Relaxed structures: In0.0625Al0.9375N/Al0.8125Ga0.1875N on GaN(0001)

Each layer is strained to the substrate's lattice, and an alloy is one quasirandom cell.

A superlattice of the two layers (Al44Ga3InN48), relaxed in r2SCAN:
96
Lattice="6.364 0 0 -3.182 5.5114 0 0 0 29.7894" pbc="T T T"
N 0.001 1.838 0.666
N 3.181 1.835 0.664
N -1.589 4.594 0.667
N 1.589 4.593 0.663
Al 1.59 0.92 1.224
Al 4.774 0.919 1.222
Al 0.001 3.673 1.224
Al 3.182 3.674 1.214
N 1.589 0.92 3.13
N 4.775 0.92 3.129
N 0 3.672 3.13
N 3.182 3.674 3.112
Al 0 1.837 3.698
Al 3.182 1.843 3.677
Al -1.596 4.59 3.676
Al 1.597 4.59 3.677
N 0 1.837 5.618
N 3.182 1.848 5.575
N -1.6 4.587 5.575
N 1.6 4.587 5.576
Al 1.613 0.906 6.136
Al 4.751 0.906 6.136
Al 0 3.699 6.136
Al 3.182 3.674 6.165
N 1.719 0.844 8.026
N 4.645 0.844 8.026
N 0 3.822 8.026
N 3.182 3.674 8.1
In 0 1.837 8.676
Al 3.182 1.824 8.664
Al -1.58 4.599 8.664
Al 1.58 4.599 8.664
N 3.182 1.833 10.597
N -1.588 4.595 10.597
N 1.587 4.595 10.596
N 0 1.837 10.815
Al 1.609 0.908 11.222
Al 4.755 0.908 11.222
Al 0 3.695 11.222
Al 3.182 3.674 11.168
N 1.606 0.909 13.121
N 4.758 0.91 13.121
N 0 3.692 13.121
N 3.182 3.674 13.088
Al 0 1.837 13.643
Al 3.182 1.84 13.677
Al -1.594 4.591 13.679
Al 1.593 4.591 13.679
N -0.001 1.837 15.56
N 3.182 1.842 15.576
N -1.595 4.59 15.58
N 1.594 4.591 15.58
Al 1.589 0.921 16.126
Al 4.774 0.921 16.128
Al 0 3.671 16.13
Al 3.181 3.673 16.142
N 1.592 0.92 18.03
N 4.771 0.92 18.034
N 0 3.673 18.038
N 3.181 3.672 18.042
Al 0.001 1.834 18.591
Al 3.18 1.835 18.601
Al -1.593 4.596 18.59
Al 1.591 4.594 18.594
N 0.002 1.797 20.492
N 3.179 1.835 20.516
N -1.624 4.615 20.491
N 1.623 4.612 20.499
Al 1.588 0.917 21.079
Al 4.774 0.921 21.071
Ga -0.004 3.673 21.083
Al 3.185 3.675 21.069
N 1.556 0.898 22.996
N 4.809 0.94 22.977
N 3.219 3.695 22.976
N -0.035 3.654 23.056
Al 0.002 1.831 23.596
Ga 3.182 1.838 23.588
Al -1.595 4.597 23.596
Ga 1.598 4.597 23.597
N 0 1.833 25.511
N -1.594 4.595 25.511
N 3.183 1.837 25.564
N 1.594 4.595 25.569
Al 1.586 0.916 26.087
Al 4.779 0.922 26.097
Al -0.005 3.671 26.079
Al 3.188 3.677 26.099
N 1.588 0.917 27.993
N 4.776 0.921 27.999
N -0.003 3.672 27.988
N 3.185 3.675 28.001
Al 3.182 1.836 28.55
Al 1.589 4.593 28.547
Al 0.001 1.838 28.552
Al -1.589 4.593 28.554
